Relaxed structures: Pd11In5

One point defect at a time was put into Pd11In5: Pd vacancy (site 2 of 7); Pd vacancy (site 6 of 7). The perfect cell has 32 atoms. Its lattice was held, and the atoms relaxed.

Pd11In5 (P2/m), relaxed in r2SCAN:
{"group": "P2/m", "cell": {"a": 5.654, "b": 4.106, "c": 11.284, "beta": 93.0}, "sites": [["In", "1g", 0.5, 0, 0.5], ["In", "2n", 0.1999, 0.5, 0.6416], ["In", "2n", 0.2664, 0.5, 0.1256], ["Pd", "1a", 0, 0, 0], ["Pd", "1c", 0, 0, 0.5], ["Pd", "1d", 0.5, 0, 0], ["Pd", "2m", 0.0357, 0, 0.2475], ["Pd", "2m", 0.4693, 0, 0.7459], ["Pd", "2n", 0.2374, 0.5, 0.88], ["Pd", "2n", 0.2857, 0.5, 0.3836]]}

Pd11In5 (P2/m), relaxed in PBEsol:
{"group": "P2/m", "cell": {"a": 5.612, "b": 4.074, "c": 11.21, "beta": 92.87}, "sites": [["In", "1g", 0.5, 0, 0.5], ["In", "2n", 0.2025, 0.5, 0.6409], ["In", "2n", 0.2654, 0.5, 0.1258], ["Pd", "1a", 0, 0, 0], ["Pd", "1c", 0, 0, 0.5], ["Pd", "1d", 0.5, 0, 0], ["Pd", "2m", 0.0333, 0, 0.2475], ["Pd", "2m", 0.4713, 0, 0.7467], ["Pd", "2n", 0.2379, 0.5, 0.8799], ["Pd", "2n", 0.2839, 0.5, 0.383]]}

A neutral Pd vacancy (site 2 of 7) in Pd11In5 (P2/m), 32-atom cell, relaxed in r2SCAN:
{"group": "C2/m", "cell": {"a": 11.308, "b": 8.212, "c": 12.354, "beta": 114.2}, "sites": [["In", "4i", 0.2453, 0.5, 0.5026], ["In", "8j", 0.0263, 0.2536, 0.3622], ["In", "8j", 0.1775, 0.2495, 0.1255], ["Pd", "2a", 0, 0, 0], ["Pd", "2b", 0, 0.5, 0], ["Pd", "2c", 0, 0, 0.5], ["Pd", "4i", 0.1069, 0.5, 0.2553], ["Pd", "4i", 0.1092, 0, 0.2552], ["Pd", "4i", 0.1463, 0.5, 0.7479], ["Pd", "4i", 0.1469, 0, 0.7529], ["Pd", "4i", 0.2493, 0.5, 0.9993], ["Pd", "8j", 0.0727, 0.2496, 0.8783], ["Pd", "8j", 0.2038, 0.2461, 0.6158]]}

A neutral Pd vacancy (site 2 of 7) in Pd11In5 (P2/m), 32-atom cell, relaxed in PBEsol:
{"group": "C2/m", "cell": {"a": 11.224, "b": 8.149, "c": 12.283, "beta": 114.28}, "sites": [["In", "4i", 0.2449, 0.5, 0.5029], ["In", "8j", 0.0273, 0.2542, 0.3632], ["In", "8j", 0.1778, 0.2497, 0.1255], ["Pd", "2a", 0, 0, 0], ["Pd", "2b", 0, 0.5, 0], ["Pd", "2c", 0, 0, 0.5], ["Pd", "4i", 0.1069, 0.5, 0.2541], ["Pd", "4i", 0.1091, 0, 0.2545], ["Pd", "4i", 0.1458, 0, 0.7527], ["Pd", "4i", 0.1461, 0.5, 0.7483], ["Pd", "4i", 0.2492, 0.5, 0.9993], ["Pd", "8j", 0.0726, 0.2494, 0.8781], ["Pd", "8j", 0.2044, 0.2453, 0.6171]]}

A neutral Pd vacancy (site 6 of 7) in Pd11In5 (P2/m), 32-atom cell, relaxed in r2SCAN:
31
Lattice="-5.6541 -4.1062 0.025 5.6541 -4.1062 -0.025 -0.5407 4.1062 11.2709" pbc="T T T"
Pd -1.423 -6.159 1.348
In 1.426 -2.053 1.291
In 1.431 -6.159 1.403
Pd -1.409 -2.053 1.353
Pd 0.069 -4.097 2.779
Pd 2.862 -4.099 2.832
Pd 0.069 -0.009 2.779
Pd -2.792 -4.114 2.857
In 4.343 -2.053 4.023
In -1.316 -2.053 4.057
Pd -4.233 -2.053 4.308
Pd 1.417 -2.053 4.299
In 2.549 -4.112 5.62
In 2.549 0.005 5.62
Pd -0.248 -4.127 5.653
Pd -0.248 0.021 5.653
Pd 3.759 -2.053 6.914
Pd -1.98 -2.053 6.959
In 0.777 -2.053 7.212
In -4.853 -2.053 7.51
Pd -3.394 0.038 8.426
Pd 2.261 -0.038 8.401
Pd -0.618 -4.083 8.496
Pd -0.618 -0.024 8.496
In -2.053 -2.053 9.865
Pd 0.856 -2.053 9.918
In -1.934 2.053 9.868
Pd 2.27 0.019 11.232
Pd -3.384 -0.019 11.257
Pd -0.542 0.019 11.255
Pd -0.542 4.087 11.255

A neutral Pd vacancy (site 6 of 7) in Pd11In5 (P2/m), 32-atom cell, relaxed in PBEsol:
31
Lattice="-5.612 -4.0744 0.0184 5.612 -4.0744 -0.0184 -0.5238 4.0744 11.1982" pbc="T T T"
Pd -1.418 -6.112 1.34
Pd -1.397 -2.037 1.345
In 1.411 -2.037 1.281
In 1.416 -6.112 1.399
Pd -2.78 -4.081 2.827
Pd 0.058 -4.066 2.763
Pd 2.832 -4.067 2.808
Pd 0.058 -0.009 2.763
In -1.319 -2.037 4.037
In 4.299 -2.037 4.008
Pd -4.209 -2.037 4.276
Pd 1.4 -2.037 4.259
Pd -0.241 -4.096 5.617
In 2.537 -4.078 5.587
Pd -0.241 0.022 5.617
In 2.537 0.003 5.587
Pd -1.948 -2.037 6.918
Pd 3.751 -2.037 6.885
In 0.794 -2.037 7.155
In -4.792 -2.037 7.447
Pd -0.59 -4.044 8.44
Pd -3.345 0.045 8.377
Pd -0.59 -0.03 8.44
Pd 2.267 -0.045 8.358
In -2.03 -2.037 9.798
In -1.888 2.037 9.802
Pd 0.866 -2.037 9.852
Pd -3.344 -0.011 11.183
Pd -0.527 0.009 11.184
Pd 2.268 0.011 11.165
Pd -0.527 4.066 11.184
